Relaxed surfaces of Ba2PdSi2Ga (Pmm2)

Miller indices refer to the conventional cell with roughly a = 4.2 Å, b = 5.0 Å, c = 7.5 Å. A slab's termination, or an adsorbate's site, needn't be the most stable one. Unless it was free, the lattice is the bulk crystal's, which may come from another functional.

A (111) slab (6 Ba, 3 Ga, 3 Pd and 6 Si atoms), relaxed in RPBE with the first 10 atoms held:
18
Lattice="6.6495 0 0 2.7268 8.3118 0 0 0 22.824" pbc="T T F"
Ga 3.395 5.993 6.805
Pd 1.901 1.846 6.951
Ba 6.718 7.152 7.08
Ba 5.391 2.889 7.165
Si 1.966 4.161 7.616
Si 3.371 8.265 7.692
Pd 5.884 0.396 9.657
Ga 7.247 4.596 9.675
Ba 2.559 1.551 10.151
Ba 3.923 5.792 10.187
Si 5.906 2.668 10.647
Si 7.226 6.932 10.737
Ga 4.46 3.244 12.663
Pd 5.888 7.404 12.728
Ba 6.365 0.266 13.267
Ba 7.774 4.419 13.354
Si 4.478 5.599 13.424
Si 3.017 1.407 13.461

A (111) slab (6 Ba, 3 Ga, 3 Pd and 6 Si atoms), relaxed in RPBE with the first 10 atoms held:
18
Lattice="6.6495 0 0 2.7268 8.3118 0 0 0 22.824" pbc="T T F"
Si 3.018 1.411 6.872
Si 4.489 5.627 6.907
Ba 7.775 4.431 6.976
Ba 6.367 0.278 7.087
Pd 5.907 7.413 7.644
Ga 4.453 3.262 7.651
Si 5.884 2.712 9.676
Si 7.247 6.913 9.657
Ba 3.923 5.792 10.136
Ba 2.559 1.551 10.173
Ga 7.278 4.603 10.621
Pd 5.879 0.388 10.698
Si 1.975 4.166 12.697
Si 3.379 8.267 12.652
Ba 5.405 2.894 13.148
Ba 6.722 7.157 13.247
Pd 1.913 1.852 13.369
Ga 3.395 5.995 13.518

A (111) slab with CO added as an adsorbate (6 Ba, 1 C, 3 Ga, 1 O, 3 Pd and 6 Si atoms), relaxed in RPBE with the first 10 atoms held:
20
Lattice="6.6495 0 0 2.7268 8.3118 0 0 0 22.824" pbc="T T F"
Ga 3.395 5.993 6.805
Pd 1.901 1.846 6.951
Ba 6.718 7.152 7.08
Ba 5.391 2.889 7.165
Si 1.966 4.161 7.616
Si 3.371 8.265 7.692
Pd 5.884 0.396 9.657
Ga 7.247 4.596 9.675
Ba 2.559 1.551 10.151
Ba 3.923 5.792 10.187
Si 7.262 6.908 10.646
Si 5.924 2.662 10.666
Ga 4.528 3.383 12.643
Pd 5.902 7.312 12.627
Ba 6.508 0.249 13.298
Si 3.296 1.295 13.415
Ba 7.761 4.501 13.431
Si 4.411 5.627 13.529
C 2.121 1.884 14.577
O 1.15 2.164 15.273

A (111) slab with CO added as an adsorbate (6 Ba, 1 C, 3 Ga, 1 O, 3 Pd and 6 Si atoms), relaxed in RPBE with the first 10 atoms held:
20
Lattice="6.6495 0 0 2.7268 8.3118 0 0 0 22.824" pbc="T T F"
Ga 3.395 5.993 6.805
Pd 1.901 1.846 6.951
Ba 6.718 7.152 7.08
Ba 5.391 2.889 7.165
Si 1.966 4.161 7.616
Si 3.371 8.265 7.692
Pd 5.884 0.396 9.657
Ga 7.247 4.596 9.675
Ba 2.559 1.551 10.151
Ba 3.923 5.792 10.187
Si 5.905 2.675 10.637
Si 7.252 6.923 10.655
Pd 5.87 7.463 12.634
Ga 4.412 3.128 12.653
Ba 6.306 0.183 13.348
Ba 7.759 4.358 13.344
Si 4.619 5.553 13.422
Si 2.931 1.419 13.498
C 3.374 5.787 14.642
O 2.438 6.127 15.355

A (012) slab (6 Ba, 3 Ga, 3 Pd and 6 Si atoms), relaxed in RPBE with the first 10 atoms held:
18
Lattice="4.2581 0 0 0 12.7564 0 0 0 22.9991" pbc="T T F"
Si 0 11.842 6.808
Ba 2.129 1.823 7.037
Si 2.129 5.327 7.002
Ba 0 8.227 7.153
Pd 0 4.518 7.674
Ga 2.129 11.027 7.746
Si 0 3.11 9.709
Si 2.129 9.458 9.749
Ba 2.129 5.911 10.228
Ba 0 12.233 10.303
Pd 0 8.738 10.726
Ga 2.129 2.338 10.779
Si 2.129 0.826 12.75
Si 0 7.297 12.796
Ba 2.129 9.915 13.204
Pd 0 0.173 13.545
Ba 0 3.529 13.474
Ga 2.129 6.298 13.666

A (012) slab with CO added as an adsorbate (12 Ba, 1 C, 6 Ga, 1 O, 6 Pd and 12 Si atoms), relaxed in RPBE with the first 20 atoms held:
38
Lattice="8.5163 0 0 0 12.7564 0 0 0 22.9991" pbc="T T F"
Ga 2.129 6.278 6.822
Ga 6.387 6.278 6.822
Pd 0 0.156 6.936
Pd 4.258 0.156 6.936
Ba 0 3.514 7.026
Ba 4.258 3.514 7.026
Ba 2.129 9.897 7.297
Ba 6.387 9.897 7.297
Si 2.129 0.806 7.731
Si 6.387 0.806 7.731
Si 0 7.28 7.678
Si 4.258 7.28 7.678
Ga 2.129 2.302 9.709
Ga 6.387 2.302 9.709
Pd 0 8.708 9.747
Pd 4.258 8.708 9.747
Ba 0 12.233 10.197
Ba 4.258 12.233 10.197
Ba 2.129 5.911 10.271
Ba 6.387 5.911 10.271
Si 4.27 3.091 10.776
Si 8.504 3.09 10.776
Si 2.129 9.4 10.79
Si 6.388 9.413 10.778
Ga 2.128 11.026 12.738
Ga 6.388 11.042 12.721
Pd 4.272 4.53 12.765
Pd 8.495 4.531 12.765
Ba 2.129 1.813 13.41
Ba 6.386 1.818 13.475
Si 6.383 5.276 13.476
Ba 0.011 8.244 13.476
Ba 4.246 8.243 13.474
Si 2.126 5.275 13.598
Si 4.258 11.861 13.655
Si 8.515 11.863 13.656
C 2.128 6.568 14.778
O 2.129 7.618 15.428

A (012) slab with CO added as an adsorbate (12 Ba, 1 C, 6 Ga, 1 O, 6 Pd and 12 Si atoms), relaxed in RPBE with the first 20 atoms held:
38
Lattice="8.5163 0 0 0 12.7564 0 0 0 22.9991" pbc="T T F"
Ga 2.129 6.278 6.822
Ga 6.387 6.278 6.822
Pd 0 0.156 6.936
Pd 4.258 0.156 6.936
Ba 0 3.514 7.026
Ba 4.258 3.514 7.026
Ba 2.129 9.897 7.297
Ba 6.387 9.897 7.297
Si 2.129 0.806 7.731
Si 6.387 0.806 7.731
Si 0 7.28 7.678
Si 4.258 7.28 7.678
Ga 2.129 2.302 9.709
Ga 6.387 2.302 9.709
Pd 0 8.708 9.747
Pd 4.258 8.708 9.747
Ba 0 12.233 10.197
Ba 4.258 12.233 10.197
Ba 2.129 5.911 10.271
Ba 6.387 5.911 10.271
Si 0.022 3.087 10.802
Si 4.243 3.066 10.784
Si 2.127 9.4 10.783
Si 6.384 9.391 10.791
Pd 4.261 4.524 12.747
Ga 2.115 11.032 12.725
Ga 6.369 11.005 12.749
Pd 8.511 4.575 12.79
Si 2.163 5.32 13.437
Ba 0.012 8.225 13.389
Ba 4.235 8.243 13.397
Ba 2.075 1.836 13.532
Ba 6.354 1.804 13.489
Si 6.289 5.554 13.654
Si 4.23 11.819 13.686
Si 8.498 11.812 13.676
C 7.323 4.41 14.616
O 7.566 3.504 15.416

A (012) slab with CO added as an adsorbate (12 Ba, 1 C, 6 Ga, 1 O, 6 Pd and 12 Si atoms), relaxed in RPBE with the first 20 atoms held:
38
Lattice="8.5163 0 0 0 12.7564 0 0 0 22.9991" pbc="T T F"
Si 0 11.842 6.808
Si 4.258 11.842 6.808
Ba 2.129 1.823 7.037
Ba 6.387 1.823 7.037
Si 2.129 5.327 7.002
Si 6.387 5.327 7.002
Ba 0 8.227 7.153
Ba 4.258 8.227 7.153
Pd 0 4.518 7.674
Pd 4.258 4.518 7.674
Ga 2.129 11.027 7.746
Ga 6.387 11.027 7.746
Si 0 3.11 9.709
Si 4.258 3.11 9.709
Si 2.129 9.458 9.749
Si 6.387 9.458 9.749
Ba 2.129 5.911 10.228
Ba 6.387 5.911 10.228
Ba 0 12.233 10.303
Ba 4.258 12.233 10.303
Pd 0 8.732 10.744
Pd 4.258 8.722 10.734
Ga 2.123 2.329 10.79
Ga 6.394 2.329 10.79
Si 2.048 0.806 12.759
Si 6.469 0.806 12.759
Si 0 7.292 12.807
Si 4.258 7.3 12.812
Ba 2.128 9.931 13.288
Ba 6.388 9.931 13.288
Pd 4.258 0.169 13.449
Ba 0 3.47 13.487
Ba 4.258 3.452 13.469
Ga 2.13 6.271 13.647
Ga 6.387 6.271 13.647
Pd 0 12.706 13.813
C 0 11.761 15.497
O 0 11.472 16.634
